Relaxed structures from a DFT study of Co at the coincidence interface of Cu(111) with Si-terminated 3C-SiC(111)

They can include metastable forms and reference structures, such as a clean host or a free molecule. Learned potentials proposed many of the starting structures, and made any amorphous part.

A periodic cell (C36CoCu90Si36, net moment 1.5 μB), relaxed in r2SCAN with the first 31 atoms held:
163
Lattice="8.8487 2.1895 0 -6.3205 6.5684 0 0 0 24.6907" pbc="T T T"
Si -6.311 6.565 21.035
Si -2.102 2.193 21.056
Si 0.854 2.906 21.062
Si 3.801 3.646 21.059
Si -4.214 4.379 21.062
Si -1.255 5.106 21.078
Si 1.691 5.828 21.056
Si -3.354 7.295 21.056
Si -0.404 8.031 21.062
C 4.23 1.941 21.624
C 2.111 4.128 21.624
C 5.064 4.869 21.624
C 1.278 1.195 21.674
C 7.186 2.686 21.674
C -0.829 3.401 21.689
C -2.945 5.589 21.689
C 0.008 6.327 21.689
C 2.941 7.057 21.674
Cu 1.317 2.078 23.549
Cu -1.25 2.238 23.498
Cu 6.401 2.279 23.549
Cu -0.014 4.308 23.487
Cu -2.566 4.429 23.487
Cu -3.741 6.535 23.498
Cu 1.226 6.544 23.498
Cu -6.311 6.565 23.499
Cu -1.185 6.579 23.487
Cu 3.686 6.581 23.549
Cu 3.895 2.175 23.578
Cu 2.481 4.3 23.578
Cu 5.029 4.463 23.578
Cu 0.014 1.438 0.906
Cu 2.578 1.444 0.911
Cu 5.121 1.443 0.904
Cu -1.256 3.636 0.882
Cu 1.278 3.603 0.906
Cu 3.823 3.633 0.922
Cu 6.341 3.649 0.914
Cu -5.021 5.839 0.903
Cu -2.482 5.841 0.88
Cu 0.04 5.799 0.88
Cu 2.551 5.804 0.913
Cu 5.074 5.851 0.908
Cu 1.309 7.999 0.903
Cu 1.322 0.703 2.971
Cu -2.479 2.897 2.973
Cu 0.044 2.885 2.97
Cu 2.583 2.884 2.981
Cu 5.116 2.889 2.981
Cu 7.638 2.888 2.972
Cu -3.732 5.093 2.966
Cu -1.206 5.078 2.959
Cu 1.319 5.068 2.968
Cu 3.847 5.082 2.981
Cu -2.459 7.27 2.966
Cu 0.067 7.261 2.964
Cu 2.589 7.269 2.969
Cu -1.195 2.147 5.039
Cu 1.341 2.142 5.037
Cu 3.877 2.145 5.04
Cu 6.4 2.142 5.036
Cu -2.447 4.342 5.039
Cu 0.081 4.328 5.04
Cu 2.609 4.324 5.037
Cu 5.131 4.336 5.04
Cu -6.239 6.525 5.026
Cu -3.7 6.533 5.031
Cu -1.174 6.525 5.037
Cu 1.35 6.514 5.027
Cu 3.878 6.528 5.028
Cu 0.096 1.399 7.084
Cu 2.645 1.407 7.108
Cu 5.165 1.408 7.119
Cu -1.163 3.591 7.11
Cu 1.376 3.571 7.113
Cu 3.896 3.583 7.125
Cu 6.407 3.593 7.106
Cu -4.943 5.787 7.071
Cu -2.41 5.793 7.111
Cu 0.112 5.77 7.101
Cu 2.639 5.766 7.083
Cu 5.157 5.784 7.102
Cu 1.37 7.962 7.072
Cu 1.391 0.666 9.121
Cu 7.691 2.842 9.119
Cu -3.654 5.061 9.142
Cu 0.147 7.211 9.146
Cu 2.668 7.221 9.103
Cu 0.117 2.829 9.165
Cu 2.681 2.824 9.231
Cu -2.422 2.86 9.172
Cu 5.169 2.853 9.225
Cu -1.123 5.034 9.183
Cu 1.403 5.001 9.152
Cu 3.917 5.035 9.171
Cu -2.371 7.25 9.204
Cu -6.2 6.491 11.121
Cu 6.458 2.041 11.208
Cu -1.174 2.084 11.21
Cu 1.472 6.43 11.164
Cu 3.993 6.522 11.182
Cu -3.66 6.555 11.188
Cu 1.376 2.13 11.251
Cu -2.373 4.329 11.269
Cu 0.154 4.271 11.279
Cu 2.722 4.278 11.303
Cu 5.22 4.297 11.332
Cu -1.101 6.45 11.272
Co 3.996 2.052 11.719
Si -2.109 2.194 13.443
Si 8.832 2.198 13.441
Si 0.832 2.948 13.448
Si -4.205 4.394 13.446
Si -1.272 5.113 13.429
Si 1.685 5.854 13.443
Si -0.44 8.02 13.443
Si 2.91 0.732 13.456
Si 3.784 3.69 13.477
C 1.24 1.233 14.106
C 4.193 1.958 14.075
C 7.145 2.676 14.098
C -0.853 3.417 14.114
C 2.097 4.157 14.118
C 5.06 4.883 14.115
C -2.952 5.61 14.11
C -0.008 6.328 14.103
C 2.951 7.067 14.104
Si 1.252 1.226 16
Si 4.201 1.956 15.997
Si 7.155 2.677 15.994
Si -0.848 3.413 16.007
Si 2.103 4.149 16.013
Si 5.056 4.875 16.012
Si -2.953 5.605 16.004
Si -0.004 6.33 16
Si 2.949 7.063 15.997
C -0.431 1.707 16.626
C 2.522 2.439 16.625
C 5.471 3.165 16.622
C -2.531 3.903 16.638
C 0.416 4.629 16.637
C 3.37 5.362 16.634
C -4.639 6.092 16.625
C -1.688 6.823 16.625
C 1.262 7.546 16.623
Si -0.422 1.705 18.52
Si 2.53 2.433 18.527
Si 5.478 3.165 18.526
Si -2.529 3.899 18.535
Si 0.421 4.623 18.535
Si 3.372 5.356 18.53
Si -4.633 6.085 18.52
Si -1.681 6.817 18.531
Si 1.266 7.543 18.518
C 0.002 0.001 19.141
C -2.101 2.193 19.148
C 3.794 3.651 19.143
C -3.369 7.295 19.149
C 5.909 1.463 19.151
C 0.842 2.913 19.151
C -4.216 4.387 19.154
C -1.262 5.113 19.166
C 1.684 5.844 19.151

A periodic cell (C36CoCu90Si36, net moment 1.7 μB), relaxed in r2SCAN with the first 31 atoms held:
163
Lattice="8.8487 2.1895 0 -6.3205 6.5684 0 0 0 24.6907" pbc="T T T"
Si -6.311 6.565 21.035
Si -2.102 2.193 21.056
Si 0.854 2.906 21.062
Si 3.801 3.646 21.059
Si -4.214 4.379 21.062
Si -1.255 5.106 21.078
Si 1.691 5.828 21.056
Si -3.354 7.295 21.056
Si -0.404 8.031 21.062
C 4.23 1.941 21.624
C 2.111 4.128 21.624
C 5.064 4.869 21.624
C 1.278 1.195 21.674
C 7.186 2.686 21.674
C -0.829 3.401 21.689
C -2.945 5.589 21.689
C 0.008 6.327 21.689
C 2.941 7.057 21.674
Cu 1.317 2.078 23.549
Cu -1.25 2.238 23.498
Cu 6.401 2.279 23.549
Cu -0.014 4.308 23.487
Cu -2.566 4.429 23.487
Cu -3.741 6.535 23.498
Cu 1.226 6.544 23.498
Cu -6.311 6.565 23.499
Cu -1.185 6.579 23.487
Cu 3.686 6.581 23.549
Cu 3.895 2.175 23.578
Cu 2.481 4.3 23.578
Cu 5.029 4.463 23.578
Cu -0.002 1.443 0.903
Cu 2.563 1.449 0.91
Cu 5.105 1.448 0.904
Cu -1.273 3.641 0.879
Cu 1.262 3.609 0.904
Cu 3.808 3.638 0.92
Cu 6.325 3.654 0.912
Cu -5.037 5.845 0.902
Cu -2.498 5.846 0.878
Cu 0.024 5.804 0.877
Cu 2.534 5.811 0.912
Cu 5.056 5.857 0.905
Cu 1.292 8.005 0.902
Cu 1.29 0.714 2.967
Cu -2.512 2.908 2.967
Cu 0.012 2.896 2.965
Cu 2.552 2.896 2.976
Cu 5.085 2.9 2.977
Cu 7.607 2.898 2.968
Cu -3.765 5.103 2.963
Cu -1.24 5.089 2.954
Cu 1.285 5.079 2.966
Cu 3.814 5.092 2.976
Cu -2.491 7.28 2.964
Cu 0.035 7.27 2.961
Cu 2.556 7.279 2.967
Cu -1.242 2.164 5.03
Cu 1.293 2.16 5.028
Cu 3.831 2.161 5.031
Cu 6.355 2.158 5.029
Cu 0.029 4.345 5.035
Cu 2.559 4.342 5.032
Cu -2.495 4.356 5.034
Cu 5.084 4.354 5.033
Cu -6.287 6.541 5.022
Cu -3.749 6.547 5.025
Cu -1.222 6.538 5.033
Cu 1.301 6.53 5.027
Cu 3.828 6.54 5.025
Cu 0.033 1.422 7.074
Cu 2.58 1.428 7.089
Cu 5.105 1.426 7.102
Cu -1.229 3.611 7.11
Cu 1.306 3.598 7.102
Cu 3.833 3.608 7.108
Cu 6.349 3.616 7.091
Cu -5.008 5.803 7.064
Cu -2.477 5.807 7.104
Cu 0.048 5.79 7.103
Cu 2.572 5.785 7.085
Cu 5.091 5.803 7.103
Cu 1.309 7.984 7.07
Cu 1.314 0.688 9.103
Cu 7.619 2.874 9.115
Cu -3.738 5.085 9.147
Cu 0.071 7.241 9.145
Cu 2.589 7.241 9.102
Cu -2.503 2.887 9.171
Cu 0.04 2.858 9.165
Cu 2.588 2.862 9.191
Cu 5.105 2.883 9.182
Cu 1.321 5.027 9.163
Cu -1.209 5.064 9.184
Cu 3.836 5.056 9.178
Cu -2.454 7.269 9.17
Cu 2.574 8.708 11.112
Cu -1.268 2.116 11.207
Co 1.264 2.132 11.229
Cu 6.369 2.078 11.208
Cu 1.383 6.474 11.175
Cu 3.901 6.549 11.201
Cu -3.738 6.58 11.193
Cu 0.046 4.298 11.275
Cu 2.596 4.321 11.338
Cu 5.115 4.325 11.346
Cu -2.47 4.361 11.275
Cu -1.176 6.497 11.27
Cu 3.846 2.137 11.37
Si 0.008 0.01 13.441
Si -2.104 2.186 13.449
Si 0.834 2.946 13.429
Si -4.187 4.386 13.448
Si -1.26 5.113 13.431
Si 1.705 5.849 13.448
Si -0.428 8.014 13.45
Si 2.939 0.754 13.453
Si 3.796 3.655 13.469
C 1.258 1.236 14.106
C 4.217 1.95 14.115
C 7.164 2.67 14.098
C -0.848 3.414 14.111
C 2.11 4.146 14.111
C 5.065 4.871 14.112
C -2.94 5.614 14.104
C 0.01 6.321 14.107
C 2.968 7.065 14.1
Si 1.266 1.227 16
Si 4.218 1.95 16.014
Si 7.167 2.675 15.996
Si -0.841 3.411 16.003
Si 2.113 4.142 16.009
Si 5.063 4.868 16.012
Si -2.942 5.605 16.003
Si 0.008 6.325 16.004
Si 2.962 7.06 15.996
C -0.42 1.706 16.625
C 2.532 2.437 16.633
C 5.486 3.164 16.632
C -2.524 3.901 16.634
C 0.426 4.623 16.636
C 3.378 5.358 16.632
C -4.629 6.091 16.625
C -1.676 6.815 16.636
C 1.273 7.542 16.623
Si -0.416 1.704 18.52
Si 2.536 2.432 18.53
Si 5.486 3.164 18.53
Si -2.523 3.897 18.534
Si 0.427 4.619 18.535
Si 3.377 5.353 18.529
Si -4.627 6.084 18.519
Si -1.674 6.813 18.535
Si 1.272 7.541 18.519
C 3.8 3.65 19.144
C -6.313 6.569 19.141
C -2.095 2.193 19.151
C 0.847 2.912 19.154
C -4.212 4.386 19.153
C -1.256 5.109 19.169
C 1.688 5.842 19.151
C -3.364 7.293 19.151
C -0.406 8.03 19.153

A periodic cell (C36CoCu90Si36, net moment 1.7 μB), relaxed in r2SCAN with the first 31 atoms held:
163
Lattice="8.8487 2.1895 0 -6.3205 6.5684 0 0 0 24.6907" pbc="T T T"
Si -6.311 6.565 21.035
Si -2.102 2.193 21.056
Si 0.854 2.906 21.062
Si 3.801 3.646 21.059
Si -4.214 4.379 21.062
Si -1.255 5.106 21.078
Si 1.691 5.828 21.056
Si -3.354 7.295 21.056
Si -0.404 8.031 21.062
C 4.23 1.941 21.624
C 2.111 4.128 21.624
C 5.064 4.869 21.624
C 1.278 1.195 21.674
C 7.186 2.686 21.674
C -0.829 3.401 21.689
C -2.945 5.589 21.689
C 0.008 6.327 21.689
C 2.941 7.057 21.674
Cu 1.317 2.078 23.549
Cu -1.25 2.238 23.498
Cu 6.401 2.279 23.549
Cu -0.014 4.308 23.487
Cu -2.566 4.429 23.487
Cu -3.741 6.535 23.498
Cu 1.226 6.544 23.498
Cu -6.311 6.565 23.499
Cu -1.185 6.579 23.487
Cu 3.686 6.581 23.549
Cu 3.895 2.175 23.578
Cu 2.481 4.3 23.578
Cu 5.029 4.463 23.578
Cu -0.003 1.462 0.902
Cu 2.563 1.468 0.911
Cu 5.105 1.465 0.904
Cu 1.261 3.628 0.905
Cu -1.273 3.659 0.878
Cu 3.807 3.656 0.92
Cu 6.325 3.672 0.91
Cu 0.023 5.822 0.878
Cu 2.534 5.828 0.91
Cu -5.037 5.863 0.901
Cu -2.498 5.864 0.876
Cu 5.055 5.874 0.903
Cu 1.292 8.023 0.903
Cu 1.288 0.75 2.965
Cu -2.513 2.943 2.964
Cu 0.011 2.932 2.963
Cu 2.551 2.931 2.976
Cu 5.085 2.934 2.975
Cu 7.607 2.934 2.967
Cu -3.765 5.138 2.96
Cu -1.24 5.124 2.952
Cu 1.286 5.115 2.966
Cu 3.814 5.128 2.976
Cu -2.492 7.315 2.964
Cu 0.035 7.305 2.962
Cu 2.556 7.314 2.966
Cu 0.032 0.023 5.021
Cu -1.244 2.217 5.028
Cu 1.291 2.213 5.027
Cu 3.831 2.214 5.03
Cu 6.356 2.21 5.029
Cu -2.497 4.408 5.029
Cu 0.028 4.399 5.032
Cu 2.56 4.394 5.031
Cu 5.085 4.404 5.032
Cu -3.753 6.599 5.021
Cu -1.224 6.591 5.03
Cu 1.302 6.582 5.027
Cu 3.829 6.593 5.024
Cu 0.03 1.49 7.07
Cu 2.578 1.497 7.084
Cu 5.107 1.496 7.101
Cu -1.233 3.682 7.102
Cu 1.305 3.669 7.097
Cu 3.835 3.676 7.109
Cu 6.35 3.683 7.094
Cu -5.01 5.874 7.066
Cu -2.481 5.878 7.093
Cu 0.046 5.862 7.1
Cu 2.574 5.855 7.084
Cu 5.092 5.871 7.1
Cu 1.308 8.051 7.074
Cu 1.313 0.779 9.104
Cu 0.028 2.949 9.146
Cu 7.621 2.952 9.116
Cu -3.738 5.17 9.138
Cu 2.594 7.325 9.107
Cu -2.501 2.968 9.173
Cu 2.584 2.951 9.181
Cu 5.107 2.966 9.191
Cu 1.321 5.118 9.157
Cu 3.841 5.139 9.177
Cu -1.216 5.151 9.175
Cu 0.07 7.325 9.154
Cu -2.454 7.355 9.158
Cu 0.054 0.034 11.117
Cu -1.256 2.208 11.207
Cu 6.38 2.18 11.233
Cu 1.262 2.264 11.203
Cu 1.381 6.57 11.185
Cu 3.915 6.639 11.197
Cu -3.736 6.687 11.175
Co 0.049 4.432 11.251
Cu 2.604 4.426 11.328
Cu -2.46 4.458 11.264
Cu -1.185 6.619 11.27
Cu 3.839 2.242 11.352
Cu 5.125 4.419 11.37
Si 2.944 0.73 13.448
Si 0.825 2.937 13.444
Si -4.183 4.372 13.449
Si -1.24 5.087 13.417
Si 1.69 5.826 13.443
Si 2.532 8.746 13.443
Si 3.792 3.645 13.471
Si 6.75 4.353 13.459
Si -0.431 7.997 13.456
C 1.259 1.22 14.096
C 4.212 1.937 14.113
C 7.163 2.65 14.104
C -0.853 3.392 14.126
C 2.108 4.13 14.117
C 5.066 4.855 14.11
C -2.93 5.594 14.098
C 0.007 6.307 14.117
C 2.966 7.042 14.093
Si 1.266 1.214 15.994
Si 4.215 1.939 16.013
Si 7.167 2.661 16.001
Si -0.842 3.396 16.012
Si 2.112 4.129 16.013
Si 5.064 4.857 16.012
Si -2.939 5.591 15.998
Si 0.006 6.314 16.007
Si 2.961 7.046 15.993
C -0.419 1.692 16.628
C 2.53 2.425 16.634
C 5.485 3.153 16.632
C -2.525 3.889 16.638
C 0.425 4.612 16.639
C 3.378 5.346 16.631
C -4.628 6.078 16.619
C -1.677 6.805 16.636
C 1.274 7.53 16.626
Si -0.415 1.696 18.521
Si 2.535 2.425 18.53
Si 5.486 3.158 18.53
Si -2.524 3.891 18.536
Si 0.427 4.613 18.536
Si 3.377 5.347 18.53
Si -4.627 6.077 18.516
Si -1.675 6.806 18.535
Si 1.273 7.534 18.52
C 3.799 3.643 19.145
C -6.312 6.562 19.142
C -2.095 2.187 19.151
C 0.847 2.906 19.155
C -4.212 4.38 19.154
C -1.257 5.104 19.169
C 1.689 5.836 19.152
C -3.364 7.287 19.151
C -0.406 8.024 19.153

A periodic cell (C36CoCu90Si36, net moment 1.8 μB), relaxed in r2SCAN with the first 31 atoms held:
163
Lattice="8.8487 2.1895 0 -6.3205 6.5684 0 0 0 24.6907" pbc="T T T"
Si -6.311 6.565 21.035
Si -2.102 2.193 21.056
Si 0.854 2.906 21.062
Si 3.801 3.646 21.059
Si -4.214 4.379 21.062
Si -1.255 5.106 21.078
Si 1.691 5.828 21.056
Si -3.354 7.295 21.056
Si -0.404 8.031 21.062
C 4.23 1.941 21.624
C 2.111 4.128 21.624
C 5.064 4.869 21.624
C 1.278 1.195 21.674
C 7.186 2.686 21.674
C -0.829 3.401 21.689
C -2.945 5.589 21.689
C 0.008 6.327 21.689
C 2.941 7.057 21.674
Cu 1.317 2.078 23.549
Cu -1.25 2.238 23.498
Cu 6.401 2.279 23.549
Cu -0.014 4.308 23.487
Cu -2.566 4.429 23.487
Cu -3.741 6.535 23.498
Cu 1.226 6.544 23.498
Cu -6.311 6.565 23.499
Cu -1.185 6.579 23.487
Cu 3.686 6.581 23.549
Cu 3.895 2.175 23.578
Cu 2.481 4.3 23.578
Cu 5.029 4.463 23.578
Cu -0.006 1.452 0.901
Cu 2.559 1.458 0.909
Cu 5.1 1.456 0.904
Cu 1.257 3.619 0.904
Cu 3.803 3.647 0.92
Cu -1.278 3.65 0.877
Cu 6.321 3.664 0.91
Cu 0.019 5.813 0.877
Cu 2.53 5.82 0.909
Cu -5.042 5.854 0.901
Cu -2.502 5.855 0.877
Cu 5.051 5.866 0.904
Cu 1.288 8.014 0.902
Cu 1.282 0.732 2.965
Cu -2.521 2.926 2.965
Cu 0.004 2.914 2.962
Cu 2.543 2.913 2.974
Cu 5.077 2.918 2.974
Cu 7.598 2.917 2.965
Cu -3.773 5.121 2.961
Cu -1.248 5.107 2.951
Cu 1.277 5.097 2.965
Cu 3.806 5.111 2.974
Cu -2.5 7.298 2.964
Cu 0.027 7.288 2.961
Cu 2.547 7.296 2.965
Cu -1.255 2.192 5.027
Cu 1.28 2.187 5.026
Cu 3.82 2.189 5.028
Cu 6.344 2.184 5.025
Cu -2.509 4.383 5.031
Cu 0.016 4.373 5.032
Cu 2.548 4.367 5.029
Cu 5.07 4.38 5.03
Cu -6.299 6.567 5.016
Cu -3.762 6.573 5.024
Cu -1.236 6.564 5.031
Cu 1.289 6.555 5.026
Cu 3.815 6.568 5.024
Cu 0.016 1.456 7.066
Cu 2.567 1.465 7.083
Cu 5.092 1.462 7.098
Cu -1.249 3.649 7.104
Cu 1.289 3.633 7.099
Cu 3.817 3.644 7.111
Cu 6.33 3.653 7.085
Cu -5.026 5.841 7.063
Cu -2.495 5.843 7.102
Cu 0.03 5.826 7.102
Cu 2.556 5.816 7.082
Cu 5.072 5.839 7.099
Cu 1.293 8.016 7.065
Cu 1.302 0.74 9.096
Cu 0.01 2.9 9.148
Cu 7.597 2.914 9.098
Cu -3.763 5.13 9.145
Cu 0.053 7.285 9.146
Cu 2.568 7.279 9.095
Cu -2.528 2.932 9.165
Cu 2.568 2.908 9.185
Cu 5.087 2.926 9.186
Cu -1.233 5.105 9.183
Cu 1.295 5.069 9.162
Cu 3.813 5.099 9.184
Cu -2.467 7.313 9.162
Co -6.289 6.564 11.089
Cu -1.299 2.147 11.189
Cu 6.36 2.121 11.219
Cu 1.235 2.21 11.218
Cu 1.363 6.525 11.183
Cu -3.761 6.644 11.183
Cu 3.878 6.605 11.211
Cu -2.498 4.41 11.268
Cu 0.009 4.356 11.27
Cu 2.566 4.375 11.349
Cu -1.203 6.553 11.269
Cu 3.822 2.19 11.357
Cu 5.087 4.374 11.355
Si 2.939 0.735 13.448
Si 6.754 4.357 13.448
Si -1.255 5.106 13.427
Si 1.709 5.848 13.447
Si -6.313 6.566 13.444
Si 0.842 2.938 13.45
Si 3.802 3.648 13.468
Si -4.182 4.375 13.451
Si -0.426 8.007 13.451
C 1.262 1.228 14.108
C 4.215 1.94 14.11
C 7.165 2.658 14.108
C -0.844 3.404 14.106
C 2.116 4.142 14.11
C 5.073 4.859 14.111
C -2.935 5.602 14.106
C 0.013 6.313 14.106
C 2.975 7.055 14.108
Si 1.268 1.22 16.001
Si 4.218 1.943 16.011
Si 7.169 2.667 16.001
Si -0.838 3.403 16.004
Si 2.117 4.137 16.011
Si 5.068 4.86 16.012
Si -2.939 5.597 16.003
Si 0.011 6.319 16.003
Si 2.966 7.053 16.001
C -0.418 1.699 16.626
C 2.534 2.432 16.633
C 5.487 3.157 16.633
C -2.521 3.893 16.634
C 0.428 4.617 16.635
C 3.383 5.351 16.633
C -4.625 6.085 16.626
C -1.673 6.809 16.634
C 1.276 7.535 16.626
Si -0.414 1.7 18.52
Si 2.537 2.429 18.53
Si 5.487 3.16 18.531
Si -2.522 3.893 18.534
Si 0.429 4.616 18.534
Si 3.379 5.349 18.53
Si -4.625 6.081 18.52
Si -1.673 6.809 18.534
Si 1.274 7.537 18.52
C 3.801 3.646 19.145
C -6.312 6.565 19.142
C -2.094 2.189 19.151
C 0.848 2.909 19.154
C -4.21 4.383 19.153
C -1.255 5.106 19.168
C 1.69 5.838 19.151
C -3.362 7.29 19.151
C -0.404 8.026 19.154

A periodic cell (C36CoCu90Si36, net moment 1.7 μB), relaxed in r2SCAN with the first 31 atoms held:
163
Lattice="8.8487 2.1895 0 -6.3205 6.5684 0 0 0 24.6907" pbc="T T T"
Si -6.311 6.565 21.035
Si -2.102 2.193 21.056
Si 0.854 2.906 21.062
Si 3.801 3.646 21.059
Si -4.214 4.379 21.062
Si -1.255 5.106 21.078
Si 1.691 5.828 21.056
Si -3.354 7.295 21.056
Si -0.404 8.031 21.062
C 4.23 1.941 21.624
C 2.111 4.128 21.624
C 5.064 4.869 21.624
C 1.278 1.195 21.674
C 7.186 2.686 21.674
C -0.829 3.401 21.689
C -2.945 5.589 21.689
C 0.008 6.327 21.689
C 2.941 7.057 21.674
Cu 1.317 2.078 23.549
Cu -1.25 2.238 23.498
Cu 6.401 2.279 23.549
Cu -0.014 4.308 23.487
Cu -2.566 4.429 23.487
Cu -3.741 6.535 23.498
Cu 1.226 6.544 23.498
Cu -6.311 6.565 23.499
Cu -1.185 6.579 23.487
Cu 3.686 6.581 23.549
Cu 3.895 2.175 23.578
Cu 2.481 4.3 23.578
Cu 5.029 4.463 23.578
Cu -0.006 1.468 0.902
Cu 2.559 1.475 0.911
Cu 5.102 1.472 0.904
Cu 1.257 3.634 0.904
Cu -1.277 3.665 0.877
Cu 3.804 3.662 0.92
Cu 6.322 3.678 0.91
Cu 0.019 5.829 0.879
Cu 2.529 5.836 0.911
Cu -5.042 5.87 0.901
Cu -2.502 5.87 0.878
Cu 5.051 5.881 0.903
Cu 1.288 8.03 0.903
Cu 1.281 0.762 2.966
Cu 0.004 2.945 2.963
Cu 2.543 2.945 2.975
Cu 5.078 2.948 2.976
Cu 7.599 2.948 2.967
Cu -2.52 2.957 2.964
Cu -1.248 5.137 2.953
Cu 1.277 5.128 2.967
Cu 3.806 5.141 2.976
Cu -3.774 5.15 2.962
Cu -2.499 7.329 2.963
Cu 0.027 7.318 2.963
Cu 2.548 7.328 2.968
Cu 0.022 0.044 5.022
Cu -1.255 2.238 5.027
Cu 1.281 2.233 5.027
Cu 3.819 2.235 5.028
Cu 6.346 2.229 5.028
Cu -2.509 4.427 5.032
Cu 0.016 4.418 5.035
Cu 2.548 4.414 5.034
Cu 5.073 4.425 5.03
Cu -3.762 6.618 5.022
Cu -1.235 6.61 5.031
Cu 1.289 6.6 5.03
Cu 3.815 6.613 5.026
Cu 0.015 1.519 7.069
Cu 2.563 1.524 7.08
Cu 5.09 1.522 7.094
Cu -1.249 3.709 7.105
Cu 1.289 3.698 7.102
Cu 3.82 3.705 7.108
Cu 6.335 3.71 7.091
Cu -5.024 5.9 7.066
Cu -2.494 5.902 7.1
Cu 0.03 5.886 7.106
Cu 2.558 5.879 7.09
Cu 5.075 5.897 7.1
Cu 1.295 8.076 7.074
Cu 1.296 0.816 9.101
Cu 0.009 2.984 9.148
Cu 7.604 2.981 9.115
Cu -3.754 5.2 9.143
Cu 0.042 7.361 9.145
Cu 2.577 7.355 9.109
Cu -2.523 3 9.168
Cu 2.566 2.985 9.171
Cu 5.087 3 9.185
Cu -1.231 5.18 9.188
Cu 1.301 5.159 9.179
Cu 3.819 5.172 9.186
Cu -2.476 7.387 9.155
Cu 0.04 0.072 11.116
Cu -1.283 2.236 11.196
Cu 6.349 2.224 11.229
Cu 1.243 2.306 11.193
Cu -3.753 6.72 11.171
Co 1.352 6.657 11.199
Cu 3.884 6.672 11.211
Cu 3.806 2.287 11.331
Cu -2.488 4.491 11.274
Cu 0.019 4.455 11.286
Cu 2.567 4.476 11.333
Cu -1.208 6.65 11.269
Cu 5.096 4.456 11.374
Si 0.838 2.921 13.447
Si -1.253 5.094 13.438
Si 1.696 5.833 13.428
Si -3.371 7.292 13.445
Si -0.419 7.989 13.448
Si 2.535 8.727 13.441
Si 3.794 3.638 13.466
Si 6.751 4.345 13.451
Si -4.183 4.366 13.455
C 1.262 1.207 14.095
C 4.22 1.93 14.106
C 7.169 2.645 14.103
C -0.845 3.39 14.111
C 2.11 4.128 14.109
C 5.069 4.848 14.108
C -2.934 5.59 14.109
C 0.01 6.3 14.12
C 2.971 7.034 14.108
Si 1.268 1.207 15.994
Si 4.219 1.935 16.008
Si 7.17 2.658 15.998
Si -0.838 3.393 16.006
Si 2.115 4.127 16.008
Si 5.066 4.851 16.011
Si -2.939 5.588 16.006
Si 0.009 6.309 16.009
Si 2.964 7.041 15.999
C -0.417 1.689 16.625
C 2.533 2.421 16.629
C 5.488 3.149 16.631
C -2.522 3.884 16.635
C 0.428 4.607 16.638
C 3.381 5.341 16.633
C -4.626 6.074 16.624
C -1.675 6.801 16.637
C 1.276 7.527 16.627
Si -0.414 1.695 18.519
Si 2.537 2.423 18.528
Si 5.487 3.155 18.529
Si -2.522 3.887 18.535
Si 0.429 4.61 18.535
Si 3.378 5.343 18.53
Si -4.626 6.075 18.519
Si -1.674 6.805 18.535
Si 1.274 7.532 18.52
C 3.801 3.641 19.144
C -6.312 6.561 19.142
C -2.093 2.184 19.151
C 0.849 2.904 19.154
C -4.21 4.378 19.153
C -1.256 5.101 19.169
C 1.69 5.833 19.151
C -3.363 7.285 19.151
C -0.405 8.022 19.154
